Relaxed structures from a DFT study of an adlayer of Al(CH3) on Al/Sc-terminated Al3Sc(111)

They can include metastable forms and reference structures, such as a clean host or a free molecule. Learned potentials proposed many of the starting structures, and made any amorphous part.

A slab (Al49CH3Sc16), relaxed in rev-vdW-DF2 with the first 32 atoms held:
69
Lattice="11.5808 0 0 -5.7904 10.0292 0 0 0 27.5" pbc="T T F"
Sc 0 0 6
Al 2.895 0 6
Sc 5.79 0 6
Al 8.686 0 6
Al -1.448 2.507 6
Al 1.448 2.507 6
Al 4.343 2.507 6
Al 7.238 2.507 6
Sc -2.895 5.015 6
Al 0 5.015 6
Sc 2.895 5.015 6
Al 5.79 5.015 6
Al -4.343 7.522 6
Al -1.448 7.522 6
Al 1.448 7.522 6
Al 4.343 7.522 6
Al 1.448 0.836 8.364
Al 4.343 0.836 8.364
Al 7.238 0.836 8.364
Al 10.133 0.836 8.364
Sc 0 3.343 8.364
Al 2.895 3.343 8.364
Sc 5.79 3.343 8.364
Al 8.686 3.343 8.364
Al -1.448 5.85 8.364
Al 1.448 5.85 8.364
Al 4.343 5.85 8.364
Al 7.238 5.85 8.364
Sc -2.895 8.358 8.364
Al 0 8.358 8.364
Sc 2.895 8.358 8.364
Al 5.79 8.358 8.364
Sc 2.885 1.67 10.715
Sc 8.691 1.668 10.716
Sc -0.005 6.689 10.705
Sc 5.786 6.695 10.715
Al -0.002 1.71 10.772
Al 5.787 1.701 10.768
Al -1.427 4.176 10.766
Al 1.416 4.173 10.774
Al 4.364 4.167 10.772
Al 7.21 4.166 10.768
Al -2.893 6.715 10.769
Al 2.885 6.717 10.774
Al -4.319 9.179 10.768
Al -1.472 9.177 10.769
Al 1.461 9.177 10.766
Al 4.308 9.176 10.772
Sc 5.788 0.018 13.089
Sc 11.577 0.002 13.06
Al 4.192 2.426 13.149
Sc 2.911 5.005 13.096
Sc 8.668 5.007 13.089
Al 7.395 2.417 13.16
Al -1.389 2.538 13.226
Al 1.392 2.524 13.242
Al -0.006 5.008 13.244
Al 5.785 5.186 13.15
Al -1.454 7.525 13.245
Al 1.45 7.53 13.244
Al -4.303 7.564 13.233
Al 4.3 7.561 13.243
Al -2.912 9.974 13.233
Al 2.898 9.963 13.226
Al 5.783 3.345 14.978
C 5.772 3.343 16.946
H 5.83 2.315 17.332
H 4.849 3.804 17.327
H 6.628 3.909 17.34

A slab (Al49CH3Sc16), relaxed in rev-vdW-DF2 with the first 32 atoms held:
69
Lattice="11.5808 0 0 -5.7904 10.0292 0 0 0 27.5" pbc="T T F"
Sc 0 0 6
Al 2.895 0 6
Sc 5.79 0 6
Al 8.686 0 6
Al -1.448 2.507 6
Al 1.448 2.507 6
Al 4.343 2.507 6
Al 7.238 2.507 6
Sc -2.895 5.015 6
Al 0 5.015 6
Sc 2.895 5.015 6
Al 5.79 5.015 6
Al -4.343 7.522 6
Al -1.448 7.522 6
Al 1.448 7.522 6
Al 4.343 7.522 6
Al 1.448 0.836 8.364
Al 4.343 0.836 8.364
Al 7.238 0.836 8.364
Al 10.133 0.836 8.364
Sc 0 3.343 8.364
Al 2.895 3.343 8.364
Sc 5.79 3.343 8.364
Al 8.686 3.343 8.364
Al -1.448 5.85 8.364
Al 1.448 5.85 8.364
Al 4.343 5.85 8.364
Al 7.238 5.85 8.364
Sc -2.895 8.358 8.364
Al 0 8.358 8.364
Sc 2.895 8.358 8.364
Al 5.79 8.358 8.364
Sc 2.888 1.676 10.699
Sc 8.688 1.674 10.7
Sc -0.001 6.683 10.7
Sc 5.79 6.687 10.711
Al -0.004 1.698 10.792
Al 5.788 1.709 10.774
Al -1.432 4.17 10.791
Al 1.423 4.17 10.792
Al 4.346 4.166 10.762
Al 7.229 4.164 10.765
Al -2.887 6.702 10.765
Al 2.883 6.702 10.766
Al -4.33 9.197 10.762
Al -1.482 9.177 10.774
Al 1.473 9.179 10.77
Al 4.323 9.196 10.766
Sc 5.79 0 13.05
Al 5.785 4.83 13.13
Sc 2.917 5.027 13.11
Sc 8.657 5.031 13.117
Al -4.186 7.619 13.13
Al 4.191 7.609 13.137
Sc 5.791 10.004 13.11
Al 2.91 0.021 13.243
Al 8.659 0.017 13.236
Al -1.432 2.526 13.249
Al 4.332 2.484 13.244
Al 7.249 2.473 13.247
Al -0.008 4.992 13.249
Al -1.413 7.53 13.247
Al 1.42 7.536 13.236
Al 1.432 2.517 13.256
Al 5.811 6.674 14.972
C 5.791 6.687 16.944
H 5.447 5.717 17.334
H 6.799 6.881 17.341
H 5.115 7.47 17.32

A slab (Al49CH3Sc16), relaxed in rev-vdW-DF2 with the first 32 atoms held:
69
Lattice="11.5808 0 0 -5.7904 10.0292 0 0 0 27.5" pbc="T T F"
Sc 0 0 6
Al 2.895 0 6
Sc 5.79 0 6
Al 8.686 0 6
Al -1.448 2.507 6
Al 1.448 2.507 6
Al 4.343 2.507 6
Al 7.238 2.507 6
Sc -2.895 5.015 6
Al 0 5.015 6
Sc 2.895 5.015 6
Al 5.79 5.015 6
Al -4.343 7.522 6
Al -1.448 7.522 6
Al 1.448 7.522 6
Al 4.343 7.522 6
Al 1.448 0.836 8.364
Al 4.343 0.836 8.364
Al 7.238 0.836 8.364
Al 10.133 0.836 8.364
Sc 0 3.343 8.364
Al 2.895 3.343 8.364
Sc 5.79 3.343 8.364
Al 8.686 3.343 8.364
Al -1.448 5.85 8.364
Al 1.448 5.85 8.364
Al 4.343 5.85 8.364
Al 7.238 5.85 8.364
Sc -2.895 8.358 8.364
Al 0 8.358 8.364
Sc 2.895 8.358 8.364
Al 5.79 8.358 8.364
Sc 2.894 1.668 10.7
Sc 8.685 1.672 10.711
Sc -0.007 6.69 10.699
Sc 5.793 6.689 10.7
Al 0.008 1.687 10.765
Al 5.778 1.687 10.766
Al -1.435 4.182 10.762
Al 1.413 4.162 10.774
Al 4.368 4.164 10.77
Al 7.218 4.181 10.766
Al -2.9 6.712 10.792
Al 2.892 6.724 10.774
Al -4.328 9.185 10.791
Al -1.473 9.184 10.792
Al 1.451 9.18 10.762
Al 4.334 9.178 10.764
Sc 5.812 0.012 13.11
Sc 11.552 0.016 13.117
Al -1.292 2.604 13.131
Al 7.087 2.594 13.136
Sc 2.894 5.015 13.05
Sc 8.686 4.989 13.11
Al 2.89 9.844 13.127
Al 1.482 2.515 13.247
Al 4.315 2.521 13.236
Al 0.015 5.035 13.244
Al 5.764 5.031 13.236
Al -4.327 7.54 13.249
Al 1.437 7.498 13.244
Al 4.354 7.487 13.247
Al -2.903 10.006 13.249
Al -1.463 7.531 13.256
Al 8.704 1.655 14.971
C 8.675 1.657 16.943
H 8.512 0.639 17.327
H 9.628 2.03 17.345
H 7.865 2.302 17.317

A slab (Al52C4H12Sc16), relaxed in rev-vdW-DF2 with the first 32 atoms held:
84
Lattice="11.5808 0 0 -5.7904 10.0292 0 0 0 27.5" pbc="T T F"
Sc 0 0 6
Al 2.895 0 6
Sc 5.79 0 6
Al 8.686 0 6
Al -1.448 2.507 6
Al 1.448 2.507 6
Al 4.343 2.507 6
Al 7.238 2.507 6
Sc -2.895 5.015 6
Al 0 5.015 6
Sc 2.895 5.015 6
Al 5.79 5.015 6
Al -4.343 7.522 6
Al -1.448 7.522 6
Al 1.448 7.522 6
Al 4.343 7.522 6
Al 1.448 0.836 8.364
Al 4.343 0.836 8.364
Al 7.238 0.836 8.364
Al 10.133 0.836 8.364
Sc 0 3.343 8.364
Al 2.895 3.343 8.364
Sc 5.79 3.343 8.364
Al 8.686 3.343 8.364
Al -1.448 5.85 8.364
Al 1.448 5.85 8.364
Al 4.343 5.85 8.364
Al 7.238 5.85 8.364
Sc -2.895 8.358 8.364
Al 0 8.358 8.364
Sc 2.895 8.358 8.364
Al 5.79 8.358 8.364
Sc 2.898 1.656 10.745
Sc 8.685 1.673 10.726
Sc -0.011 6.704 10.742
Sc 5.792 6.695 10.739
Al -0.006 1.7 10.752
Al 5.792 1.701 10.755
Al -1.427 4.163 10.755
Al 1.425 4.171 10.755
Al 4.366 4.172 10.763
Al 7.215 4.171 10.752
Al -2.91 6.704 10.756
Al 2.898 6.719 10.767
Al -4.338 9.181 10.752
Al -1.467 9.189 10.755
Al 1.475 9.186 10.755
Al 4.319 9.184 10.751
Sc 5.802 0.011 13.075
Sc 11.557 0.026 13.085
Al 1.545 2.476 13.101
Sc 2.876 5.008 13.087
Sc 8.698 4.978 13.1
Al 0.017 5.116 13.092
Al 2.907 0.077 13.196
Al 9.989 2.423 13.183
Al 4.395 2.548 13.225
Al 7.183 2.521 13.212
Al 5.763 4.97 13.229
Al -1.371 7.497 13.193
Al 4.288 7.526 13.222
Al 7.128 7.462 13.216
Al 1.503 7.558 13.223
Al 2.879 9.977 13.219
Al 0.01 3.369 14.987
Al -2.888 6.839 15.313
Al -4.216 9.126 15.308
Al -1.562 9.128 15.323
H 6.515 0.423 15.531
H 10.813 0.263 15.701
H 8.513 4.215 15.67
C -0.029 10.01 16.221
C 8.502 5.128 16.301
C 5.806 9.815 16.324
H 7.529 5.13 16.818
H 5.32 8.972 16.84
H 0.517 9.284 16.843
H 5.406 0.81 16.853
C 0.173 3.452 16.951
H -2.275 5.012 17.044
H 0.331 0.532 17.069
H 1.103 2.96 17.273
H 0.211 4.501 17.282
H -0.675 2.958 17.447

A slab (Al52C4H12Sc16), relaxed in rev-vdW-DF2 with the first 32 atoms held:
84
Lattice="11.5808 0 0 -5.7904 10.0292 0 0 0 27.5" pbc="T T F"
Sc 0 0 6
Al 2.895 0 6
Sc 5.79 0 6
Al 8.686 0 6
Al -1.448 2.507 6
Al 1.448 2.507 6
Al 4.343 2.507 6
Al 7.238 2.507 6
Sc -2.895 5.015 6
Al 0 5.015 6
Sc 2.895 5.015 6
Al 5.79 5.015 6
Al -4.343 7.522 6
Al -1.448 7.522 6
Al 1.448 7.522 6
Al 4.343 7.522 6
Al 1.448 0.836 8.364
Al 4.343 0.836 8.364
Al 7.238 0.836 8.364
Al 10.133 0.836 8.364
Sc 0 3.343 8.364
Al 2.895 3.343 8.364
Sc 5.79 3.343 8.364
Al 8.686 3.343 8.364
Al -1.448 5.85 8.364
Al 1.448 5.85 8.364
Al 4.343 5.85 8.364
Al 7.238 5.85 8.364
Sc -2.895 8.358 8.364
Al 0 8.358 8.364
Sc 2.895 8.358 8.364
Al 5.79 8.358 8.364
Sc 2.897 1.677 10.724
Sc 8.68 1.675 10.716
Al -1.439 4.178 10.748
Sc 0 6.686 10.729
Sc 5.787 6.682 10.723
Al 1.452 9.187 10.748
Al -0.002 1.682 10.75
Al 5.784 1.683 10.753
Al 1.412 4.162 10.753
Al 4.371 4.163 10.754
Al 7.225 4.179 10.753
Al -2.901 6.707 10.79
Al 2.893 6.726 10.753
Al -4.329 9.185 10.792
Al -1.469 9.188 10.79
Al 4.333 9.19 10.75
Sc 5.819 0.017 13.115
Sc 11.54 0.024 13.134
Al -1.321 2.589 13.119
Al 7.114 2.579 13.124
Sc 2.892 5.016 13.08
Sc 8.685 4.982 13.115
Al 2.888 9.879 13.119
Al 1.473 2.429 13.157
Al 4.321 2.435 13.159
Al -0.061 5.074 13.168
Al 5.842 5.071 13.159
Al 1.365 7.545 13.169
Al 4.424 7.539 13.156
Al -4.322 7.547 13.273
Al -1.481 7.541 13.258
Al -2.906 9.999 13.273
Al 8.713 1.656 14.994
Al 1.432 4.174 15.249
Al 4.35 4.174 15.246
Al 2.895 6.704 15.249
H -0.22 3.16 16.947
H 6.058 3.243 16.937
H 2.858 8.64 16.95
C 8.686 1.671 16.971
C 0.703 3.752 17.031
C 5.087 3.752 17.026
C 2.905 7.544 17.032
H 9.562 1.142 17.378
H 7.779 1.179 17.355
H 8.703 2.704 17.354
H 4.406 3.092 17.587
H 1.427 3.172 17.626
H 0.468 4.673 17.587
H 5.235 4.669 17.617
H 2.042 7.209 17.628
H 3.821 7.282 17.584

A slab (Al52C4H12Sc16), relaxed in rev-vdW-DF2 with the first 32 atoms held:
84
Lattice="11.5808 0 0 -5.7904 10.0292 0 0 0 27.5" pbc="T T F"
Sc 0 0 6
Al 2.895 0 6
Sc 5.79 0 6
Al 8.686 0 6
Al -1.448 2.507 6
Al 1.448 2.507 6
Al 4.343 2.507 6
Al 7.238 2.507 6
Sc -2.895 5.015 6
Al 0 5.015 6
Sc 2.895 5.015 6
Al 5.79 5.015 6
Al -4.343 7.522 6
Al -1.448 7.522 6
Al 1.448 7.522 6
Al 4.343 7.522 6
Al 1.448 0.836 8.364
Al 4.343 0.836 8.364
Al 7.238 0.836 8.364
Al 10.133 0.836 8.364
Sc 0 3.343 8.364
Al 2.895 3.343 8.364
Sc 5.79 3.343 8.364
Al 8.686 3.343 8.364
Al -1.448 5.85 8.364
Al 1.448 5.85 8.364
Al 4.343 5.85 8.364
Al 7.238 5.85 8.364
Sc -2.895 8.358 8.364
Al 0 8.358 8.364
Sc 2.895 8.358 8.364
Al 5.79 8.358 8.364
Al 0.004 1.686 10.746
Sc 2.891 1.657 10.739
Al 5.781 1.685 10.745
Sc 8.688 1.67 10.714
Al -1.435 4.179 10.744
Al 7.222 4.18 10.745
Sc -0.012 6.693 10.737
Sc 5.801 6.697 10.739
Al 1.453 9.182 10.744
Al 4.333 9.183 10.746
Al 1.414 4.163 10.767
Al 4.369 4.163 10.763
Al -2.901 6.697 10.77
Al 2.893 6.723 10.767
Al -4.335 9.189 10.773
Al -1.46 9.193 10.77
Sc 2.893 5.016 13.04
Sc 5.831 0.028 13.107
Sc 11.533 0.028 13.1
Al -1.313 2.594 13.116
Al 7.105 2.584 13.121
Sc 8.682 4.966 13.107
Al 2.887 9.87 13.116
Al 2.89 0.129 13.221
Al 1.453 2.558 13.224
Al 4.339 2.559 13.233
Al 0.034 4.992 13.23
Al 5.744 4.992 13.233
Al -1.333 7.456 13.215
Al 1.484 7.503 13.23
Al 4.302 7.492 13.224
Al 7.124 7.461 13.221
Al 8.711 1.657 14.976
Al -2.892 6.841 15.317
Al -4.215 9.12 15.315
Al -1.58 9.113 15.317
H 6.421 0.417 15.729
H 8.637 4.26 15.73
H 10.934 0.371 15.779
C -2.91 5.167 16.365
C -5.644 9.943 16.401
C -0.139 9.965 16.364
H 0.552 0.717 17.035
H 5.241 0.73 17.008
C 8.688 1.67 16.953
H -2.004 5.083 16.984
H 7.78 5.127 17.01
H 0.386 9.223 16.985
H 5.444 9.189 17.034
H 8.684 0.64 17.342
H 7.791 2.188 17.324
H 9.577 2.187 17.342

A slab (Al52C4H12Sc16), relaxed in rev-vdW-DF2 with the first 32 atoms held:
84
Lattice="11.5808 0 0 -5.7904 10.0292 0 0 0 27.5" pbc="T T F"
Sc 0 0 6
Al 2.895 0 6
Sc 5.79 0 6
Al 8.686 0 6
Al -1.448 2.507 6
Al 1.448 2.507 6
Al 4.343 2.507 6
Al 7.238 2.507 6
Sc -2.895 5.015 6
Al 0 5.015 6
Sc 2.895 5.015 6
Al 5.79 5.015 6
Al -4.343 7.522 6
Al -1.448 7.522 6
Al 1.448 7.522 6
Al 4.343 7.522 6
Al 1.448 0.836 8.364
Al 4.343 0.836 8.364
Al 7.238 0.836 8.364
Al 10.133 0.836 8.364
Sc 0 3.343 8.364
Al 2.895 3.343 8.364
Sc 5.79 3.343 8.364
Al 8.686 3.343 8.364
Al -1.448 5.85 8.364
Al 1.448 5.85 8.364
Al 4.343 5.85 8.364
Al 7.238 5.85 8.364
Sc -2.895 8.358 8.364
Al 0 8.358 8.364
Sc 2.895 8.358 8.364
Al 5.79 8.358 8.364
Sc 8.682 1.676 10.712
Al 4.35 4.16 10.728
Al 7.231 4.161 10.748
Al 2.88 6.712 10.726
Al -0.014 1.69 10.766
Sc 2.9 1.686 10.751
Al 5.8 1.702 10.755
Al -1.441 4.167 10.76
Al 1.397 4.154 10.752
Al -2.89 6.696 10.755
Sc 0.007 6.686 10.751
Sc 5.776 6.678 10.754
Al -4.333 9.201 10.754
Al -1.482 9.18 10.787
Al 1.479 9.19 10.752
Al 4.313 9.204 10.752
Sc 5.8 0.006 13.057
Sc 2.863 5.003 13.054
Al 5.839 4.977 13.117
Sc 8.67 5.024 13.101
Al -4.233 7.598 13.109
Al 4.334 7.589 13.11
Sc 5.786 10.019 13.108
Al 8.676 0.008 13.238
Al 1.433 2.425 13.2
Al 4.374 2.462 13.179
Al 7.239 2.498 13.219
Al -0.086 5.043 13.193
Al 1.418 7.581 13.176
Al 2.909 0 13.308
Al -1.437 2.518 13.256
Al -1.436 7.547 13.281
Al 5.975 6.785 15.21
Al 1.457 4.209 15.269
Al 4.389 4.231 15.285
Al 2.965 6.717 15.284
H -0.154 3.249 17.033
C 4.965 3.524 17.04
C 2.688 7.587 17.038
H 2.991 8.644 16.998
H 6.055 3.375 17.067
C 0.782 3.825 17.08
C 6.482 7.137 17.092
H 4.483 2.552 17.228
H -4.005 7.252 17.158
H 1.622 7.548 17.314
H 6.018 8.072 17.445
H 0.583 4.758 17.63
H 1.516 3.241 17.657
H 6.178 6.326 17.77
H 3.269 7.091 17.83
H 4.689 4.208 17.857

A slab (Al54C6H18Sc16), relaxed in rev-vdW-DF2 with the first 32 atoms held:
94
Lattice="11.5808 0 0 -5.7904 10.0292 0 0 0 27.5" pbc="T T F"
Sc 0 0 6
Al 2.895 0 6
Sc 5.79 0 6
Al 8.686 0 6
Al -1.448 2.507 6
Al 1.448 2.507 6
Al 4.343 2.507 6
Al 7.238 2.507 6
Sc -2.895 5.015 6
Al 0 5.015 6
Sc 2.895 5.015 6
Al 5.79 5.015 6
Al -4.343 7.522 6
Al -1.448 7.522 6
Al 1.448 7.522 6
Al 4.343 7.522 6
Al 1.448 0.836 8.364
Al 4.343 0.836 8.364
Al 7.238 0.836 8.364
Al 10.133 0.836 8.364
Sc 0 3.343 8.364
Al 2.895 3.343 8.364
Sc 5.79 3.343 8.364
Al 8.686 3.343 8.364
Al -1.448 5.85 8.364
Al 1.448 5.85 8.364
Al 4.343 5.85 8.364
Al 7.238 5.85 8.364
Sc -2.895 8.358 8.364
Al 0 8.358 8.364
Sc 2.895 8.358 8.364
Al 5.79 8.358 8.364
Sc 2.89 1.67 10.723
Sc 8.68 1.668 10.737
Al 4.362 4.186 10.745
Sc -0.008 6.685 10.713
Al 2.906 6.703 10.743
Sc 5.796 6.694 10.748
Al -4.345 9.185 10.749
Al -1.444 9.204 10.721
Al -0.015 1.697 10.769
Al 5.788 1.718 10.778
Al -1.435 4.156 10.774
Al 1.421 4.168 10.758
Al 7.23 4.193 10.753
Al -2.908 6.694 10.752
Al 1.49 9.174 10.776
Al 4.347 9.184 10.751
Al 2.9 0.024 13.09
Sc 5.809 0.015 13.086
Al 1.557 2.473 13.096
Sc 2.879 5.011 13.084
Al 0.02 5.146 13.088
Al -1.422 7.524 13.074
Sc -0.006 0.03 13.169
Al 9.971 2.422 13.18
Al 4.358 2.554 13.199
Al 7.182 2.577 13.176
Sc -2.871 5.004 13.187
Al 5.766 4.989 13.237
Al 1.493 7.519 13.173
Al 4.303 7.517 13.211
Al 7.199 7.501 13.244
Al 2.92 9.955 13.189
Al -0.001 3.376 14.967
Al 7.153 0.792 15.311
Al -4.005 9.211 15.335
Al 4.226 0.701 15.353
Al -2.638 7.016 15.369
Al -0.083 8.257 15.352
H 10.842 0.23 15.467
H 8.5 4.3 15.46
C 8.544 5.203 16.117
C 5.848 9.831 16.121
H 7.554 5.258 16.596
H 5.382 8.966 16.619
H 0.259 0.578 16.877
C 0.05 3.405 16.941
H -2.287 4.956 16.885
C 7.877 1.239 17.089
C 4.014 1.606 17.114
C 0.754 7.692 17.07
H 1.808 8.011 17.116
H 8.855 0.755 17.242
H 3.019 2.066 17.211
H 8.017 2.327 17.187
H 4.765 2.405 17.227
H 0.733 6.597 17.171
H 0.969 2.93 17.315
H 0.032 4.439 17.315
H -0.814 2.869 17.362
H 4.144 0.894 17.944
H 7.201 0.907 17.891
H 0.226 8.126 17.934

A slab (Al54C6H18Sc16), relaxed in rev-vdW-DF2 with the first 32 atoms held:
94
Lattice="11.5808 0 0 -5.7904 10.0292 0 0 0 27.5" pbc="T T F"
Sc 0 0 6
Al 2.895 0 6
Sc 5.79 0 6
Al 8.686 0 6
Al -1.448 2.507 6
Al 1.448 2.507 6
Al 4.343 2.507 6
Al 7.238 2.507 6
Sc -2.895 5.015 6
Al 0 5.015 6
Sc 2.895 5.015 6
Al 5.79 5.015 6
Al -4.343 7.522 6
Al -1.448 7.522 6
Al 1.448 7.522 6
Al 4.343 7.522 6
Al 1.448 0.836 8.364
Al 4.343 0.836 8.364
Al 7.238 0.836 8.364
Al 10.133 0.836 8.364
Sc 0 3.343 8.364
Al 2.895 3.343 8.364
Sc 5.79 3.343 8.364
Al 8.686 3.343 8.364
Al -1.448 5.85 8.364
Al 1.448 5.85 8.364
Al 4.343 5.85 8.364
Al 7.238 5.85 8.364
Sc -2.895 8.358 8.364
Al 0 8.358 8.364
Sc 2.895 8.358 8.364
Al 5.79 8.358 8.364
Sc 2.886 1.676 10.746
Al 5.79 1.706 10.745
Sc 8.675 1.668 10.733
Al 4.377 4.168 10.747
Sc -0.006 6.683 10.734
Al 2.901 6.718 10.743
Sc 5.782 6.685 10.74
Al -1.472 9.187 10.733
Al 1.483 9.179 10.746
Al -0.024 1.688 10.764
Al -1.443 4.156 10.763
Al 1.409 4.16 10.755
Al 7.242 4.178 10.758
Al -2.902 6.701 10.775
Al -4.343 9.184 10.754
Al 4.327 9.194 10.751
Sc 5.814 0.004 13.022
Sc 2.898 5.006 13.024
Al 2.89 0.039 13.136
Sc 11.576 0.004 13.139
Al -1.392 7.507 13.149
Al -1.415 2.534 13.233
Al 1.443 2.492 13.19
Al 4.373 2.5 13.245
Al 7.232 2.526 13.217
Sc -2.887 5.028 13.156
Al -0.019 5.019 13.175
Al 5.812 4.96 13.198
Al 1.441 7.495 13.153
Al 7.112 7.468 13.212
Al 4.287 7.56 13.203
Al 8.704 0.04 13.263
Al 1.646 4.369 15.305
Al 4.125 5.571 15.338
Al -2.827 6.961 15.341
Al -4.086 9.165 15.342
Al 1.167 9.24 15.31
Al 4.413 0.289 15.393
H 10.914 0.433 15.487
H 8.811 4.262 15.497
C 0.111 0.004 16.162
C -2.827 5.149 16.171
H 0.443 0.845 16.791
H 7.841 5.019 16.773
H -1.949 5.058 16.829
H 3.045 8.321 16.835
H 5.376 9.302 16.796
H -0.117 3.324 16.899
C 0.783 3.944 17.03
H 5.779 6.646 17.03
C 2.004 8.642 16.997
C 3.98 1.14 17.143
C 4.973 5.897 17.092
H 2.956 1.539 17.198
H 4.679 1.981 17.298
H 1.451 7.795 17.437
H 0.485 4.872 17.545
H 5.413 4.961 17.476
H 1.478 3.408 17.697
H 2.016 9.456 17.74
H 4.236 6.246 17.832
H 4.113 0.433 17.976

A slab (Al54C6H18Sc16), relaxed in rev-vdW-DF2 with the first 32 atoms held:
94
Lattice="11.5808 0 0 -5.7904 10.0292 0 0 0 27.5" pbc="T T F"
Sc 0 0 6
Al 2.895 0 6
Sc 5.79 0 6
Al 8.686 0 6
Al -1.448 2.507 6
Al 1.448 2.507 6
Al 4.343 2.507 6
Al 7.238 2.507 6
Sc -2.895 5.015 6
Al 0 5.015 6
Sc 2.895 5.015 6
Al 5.79 5.015 6
Al -4.343 7.522 6
Al -1.448 7.522 6
Al 1.448 7.522 6
Al 4.343 7.522 6
Al 1.448 0.836 8.364
Al 4.343 0.836 8.364
Al 7.238 0.836 8.364
Al 10.133 0.836 8.364
Sc 0 3.343 8.364
Al 2.895 3.343 8.364
Sc 5.79 3.343 8.364
Al 8.686 3.343 8.364
Al -1.448 5.85 8.364
Al 1.448 5.85 8.364
Al 4.343 5.85 8.364
Al 7.238 5.85 8.364
Sc -2.895 8.358 8.364
Al 0 8.358 8.364
Sc 2.895 8.358 8.364
Al 5.79 8.358 8.364
Sc 2.878 1.677 10.69
Sc 8.683 1.668 10.741
Al 4.346 4.19 10.734
Al 7.225 4.178 10.743
Sc -0.017 6.679 10.74
Sc 5.808 6.694 10.749
Al -4.338 9.204 10.743
Al -1.45 9.2 10.741
Al -0.01 1.696 10.777
Al 5.789 1.7 10.78
Al -1.433 4.156 10.757
Al 1.418 4.164 10.763
Al -2.897 6.706 10.751
Al 2.891 6.72 10.759
Al 1.473 9.179 10.771
Al 4.346 9.194 10.757
Sc 5.821 0.004 13.137
Al 2.905 0.081 13.066
Al 4.33 2.571 13.091
Sc 2.898 5.039 13.085
Sc 8.685 4.999 13.085
Al 1.335 7.412 13.117
Al 4.425 7.482 13.103
Sc 0.03 0.002 13.17
Al 8.745 0.104 13.176
Al -1.407 2.527 13.244
Al 1.452 2.546 13.206
Al 7.237 2.559 13.207
Al -0.002 4.934 13.219
Al 5.788 4.96 13.23
Al -1.428 7.481 13.173
Al 7.22 7.501 13.211
Al 2.845 8.256 15.048
Al 4.189 1.157 15.345
Al -2.938 6.828 15.299
Al 7.112 0.837 15.401
Al -3.756 9.314 15.425
H 8.725 4.176 15.526
H 11.138 0.356 15.592
Al -0.857 8.621 15.587
C -2.897 5.061 16.199
C 0.403 0.081 16.267
H 0.676 1.019 16.776
H 4.735 3.233 16.796
H 7.776 4.937 16.811
H -2.01 4.993 16.849
C 4.077 2.359 16.929
C 3.264 7.844 16.937
H 3.046 2.728 17.044
H 4.299 7.472 16.972
H 5.765 9.418 17.008
C 7.776 1.394 17.174
H 8.875 1.468 17.183
H 0.095 6.849 17.243
H 2.598 7.052 17.309
C -0.279 7.88 17.348
H 7.367 2.384 17.43
H 3.18 8.716 17.6
H 0.516 8.48 17.817
H 4.364 1.84 17.858
H 7.469 0.687 17.961
H -1.136 7.858 18.04

A slab (Al54C6H18Sc16), relaxed in rev-vdW-DF2 with the first 32 atoms held:
94
Lattice="11.5808 0 0 -5.7904 10.0292 0 0 0 27.5" pbc="T T F"
Sc 0 0 6
Al 2.895 0 6
Sc 5.79 0 6
Al 8.686 0 6
Al -1.448 2.507 6
Al 1.448 2.507 6
Al 4.343 2.507 6
Al 7.238 2.507 6
Sc -2.895 5.015 6
Al 0 5.015 6
Sc 2.895 5.015 6
Al 5.79 5.015 6
Al -4.343 7.522 6
Al -1.448 7.522 6
Al 1.448 7.522 6
Al 4.343 7.522 6
Al 1.448 0.836 8.364
Al 4.343 0.836 8.364
Al 7.238 0.836 8.364
Al 10.133 0.836 8.364
Sc 0 3.343 8.364
Al 2.895 3.343 8.364
Sc 5.79 3.343 8.364
Al 8.686 3.343 8.364
Al -1.448 5.85 8.364
Al 1.448 5.85 8.364
Al 4.343 5.85 8.364
Al 7.238 5.85 8.364
Sc -2.895 8.358 8.364
Al 0 8.358 8.364
Sc 2.895 8.358 8.364
Al 5.79 8.358 8.364
Sc 2.888 1.681 10.733
Sc 8.684 1.677 10.724
Al 1.409 4.165 10.748
Al 4.379 4.173 10.745
Sc -0.002 6.682 10.726
Al 2.904 6.721 10.74
Al -1.469 9.188 10.743
Al -0.024 1.696 10.766
Al 5.794 1.703 10.761
Al -1.446 4.16 10.757
Al 7.236 4.17 10.764
Al -2.904 6.693 10.761
Sc 5.788 6.688 10.757
Al -4.345 9.187 10.759
Al 1.476 9.188 10.758
Al 4.327 9.202 10.764
Sc 2.893 5.015 13.016
Sc 5.797 0.009 13.061
Al 2.883 0.061 13.116
Al -0.012 5.03 13.147
Al -1.377 7.485 13.108
Sc 11.571 0.009 13.151
Al -1.411 2.541 13.223
Al 1.445 2.498 13.166
Al 4.372 2.522 13.206
Sc -2.892 5.015 13.163
Al 5.801 4.956 13.217
Al 1.474 7.547 13.166
Al 7.166 7.482 13.246
Al 4.295 7.561 13.212
Al 8.677 0.005 13.27
Al 7.244 2.505 13.261
Al 1.619 4.34 15.285
Al 4.061 5.637 15.344
Al -4.012 9.195 15.34
H 10.937 0.413 15.436
Al 4.365 0.671 15.377
H 8.689 4.269 15.404
Al -2.641 7.003 15.367
Al 0.004 8.438 15.379
C -2.888 5.154 16.088
C -5.672 9.986 16.114
H 7.74 5.102 16.637
H -0.167 3.144 16.72
H 5.371 9.215 16.688
H 0.405 0.773 16.796
H -2.064 4.941 16.788
C 0.648 3.852 16.938
H 5.805 6.663 16.968
H 1.266 6.787 16.99
C 4.008 1.623 17.085
H 3.001 2.06 17.138
C 4.87 6.094 17.086
C 0.865 7.809 17.057
H 4.742 2.439 17.196
H 1.708 8.489 17.27
H 0.203 4.746 17.402
H 1.313 3.392 17.685
H 5.096 5.183 17.665
H 4.172 6.702 17.685
H 4.13 0.942 17.942
H 0.175 7.849 17.914
